Relaxed structures: Fm-3m Pt(110) on R-3m TlErS2(0001)

5 cells of Pt(110) on 4 of TlErS2(0001), with [001] along [11-20]; the film is strained by +0.2% and −1.8% in the plane and +1.3% along its normal. The learned potential PET-MAD placed the film on the substrate, for up to three pairs of terminations. DFT then relaxed up to 6 Å on each side of the interface, with the rest of the substrate held and the rest of the film rigid, and the same atoms of each slab alone.

The interface (Er12Pt45S24Tl12), relaxed in r2SCAN+rVV10:
93
Lattice="-1.9727 3.4168 0 -11.8361 -6.8336 0 0 0 48" pbc="T T F"
Tl -9.956 -3.468 6.767
Tl -4.038 -0.051 6.767
S -7.927 -4.573 8.629
S -2.01 -1.156 8.629
S -11.812 -4.535 8.695
S -5.894 -1.118 8.695
Er -7.878 -2.268 10.135
Er -1.96 1.149 10.135
Er -9.88 -5.7 10.212
Er -3.962 -2.283 10.212
S -9.833 -3.393 11.702
S -5.951 -3.43 11.681
S -3.915 0.024 11.702
S -0.033 -0.014 11.681
Tl -11.836 -4.556 13.933
Tl -7.891 -4.556 13.933
Tl -5.918 -1.139 13.933
Tl -1.973 -1.139 13.933
S -9.863 -5.695 16.189
S -7.891 -2.278 16.189
S -3.945 -2.278 16.189
S -1.973 1.139 16.189
Er -9.863 -3.417 17.668
Er -5.918 -3.417 17.668
Er -3.945 0 17.668
Er 0 0 17.668
S -11.836 -4.556 19.146
S -7.891 -4.556 19.146
S -5.918 -1.139 19.146
S -1.973 -1.139 19.146
Tl -9.863 -5.695 21.403
Tl -7.891 -2.278 21.403
Tl -3.945 -2.278 21.403
Tl -1.973 1.139 21.403
S -9.915 -3.43 23.613
S -3.954 0.001 23.619
S -11.79 -6.8 23.715
S -7.872 0.008 23.658
Er -7.947 -4.569 25.043
Er -5.89 -1.135 25.115
Er -1.934 -1.117 25.096
Er -11.834 -4.546 25.28
S -7.911 -2.258 26.507
S -3.945 -2.262 26.582
S -2.032 1.105 26.61
S -9.797 -5.63 26.651
Tl -8.555 -3.692 28.593
Tl -3.393 -0.527 28.558
Pt -10.533 -2.523 30.142
Pt -5.781 0.243 30.135
Pt -12.898 -3.838 30.216
Pt -8.168 -1.094 30.153
Pt -3.429 1.684 30.156
Pt -10.726 -4.873 31.438
Pt -5.987 -2.132 31.411
Pt -1.259 0.615 31.441
Pt -8.344 -3.498 31.531
Pt -3.641 -0.762 31.523
Pt -12.898 -3.838 32.935
Pt -10.534 -2.486 32.929
Pt -8.157 -1.098 32.929
Pt -5.797 0.256 32.922
Pt -3.426 1.645 32.933
Pt -10.721 -4.863 34.31
Pt -8.359 -3.495 34.331
Pt -5.992 -2.129 34.297
Pt -3.629 -0.763 34.33
Pt -1.267 0.605 34.312
Pt -12.898 -3.837 35.719
Pt -10.531 -2.47 35.719
Pt -8.164 -1.103 35.719
Pt -5.796 0.263 35.719
Pt -3.429 1.63 35.719
Pt -10.728 -4.861 37.1
Pt -8.36 -3.494 37.1
Pt -5.993 -2.127 37.1
Pt -3.626 -0.761 37.1
Pt -1.259 0.606 37.1
Pt -12.896 -3.835 38.502
Pt -10.529 -2.468 38.502
Pt -8.162 -1.102 38.502
Pt -5.795 0.265 38.502
Pt -3.427 1.632 38.502
Pt -10.725 -4.863 40.007
Pt -8.358 -3.496 40.007
Pt -5.99 -2.129 40.007
Pt -3.623 -0.763 40.007
Pt -1.256 0.604 40.007
Pt -12.894 -3.838 41.206
Pt -10.527 -2.471 41.206
Pt -8.159 -1.104 41.206
Pt -5.792 0.262 41.206
Pt -3.425 1.629 41.206

The strained slab of Fm-3m Pt(110) alone (Pt45), relaxed in r2SCAN+rVV10:
45
Lattice="-1.9727 3.4168 0 -11.8361 -6.8336 0 0 0 24" pbc="T T F"
Pt -12.896 -3.836 6.544
Pt -10.529 -2.469 6.544
Pt -8.162 -1.102 6.544
Pt -5.794 0.264 6.544
Pt -3.427 1.631 6.544
Pt -10.727 -4.861 7.737
Pt -8.36 -3.494 7.737
Pt -5.992 -2.127 7.737
Pt -3.625 -0.761 7.737
Pt -1.258 0.606 7.737
Pt -12.898 -3.836 9.235
Pt -10.531 -2.469 9.235
Pt -8.164 -1.102 9.235
Pt -5.796 0.265 9.235
Pt -3.429 1.631 9.235
Pt -10.729 -4.86 10.604
Pt -8.361 -3.494 10.604
Pt -5.994 -2.127 10.604
Pt -3.627 -0.76 10.604
Pt -1.26 0.606 10.604
Pt -12.899 -3.835 12.008
Pt -10.531 -2.468 12.008
Pt -8.164 -1.102 12.008
Pt -5.797 0.265 12.008
Pt -3.43 1.632 12.008
Pt -10.728 -4.859 13.389
Pt -8.361 -3.493 13.389
Pt -5.994 -2.126 13.389
Pt -3.626 -0.759 13.389
Pt -1.259 0.608 13.389
Pt -12.897 -3.834 14.791
Pt -10.529 -2.467 14.791
Pt -8.162 -1.1 14.791
Pt -5.795 0.267 14.791
Pt -3.428 1.633 14.791
Pt -10.725 -4.861 16.296
Pt -8.358 -3.495 16.296
Pt -5.991 -2.128 16.296
Pt -3.624 -0.761 16.296
Pt -1.256 0.606 16.296
Pt -12.894 -3.836 17.495
Pt -10.527 -2.469 17.495
Pt -8.16 -1.103 17.495
Pt -5.793 0.264 17.495
Pt -3.425 1.631 17.495
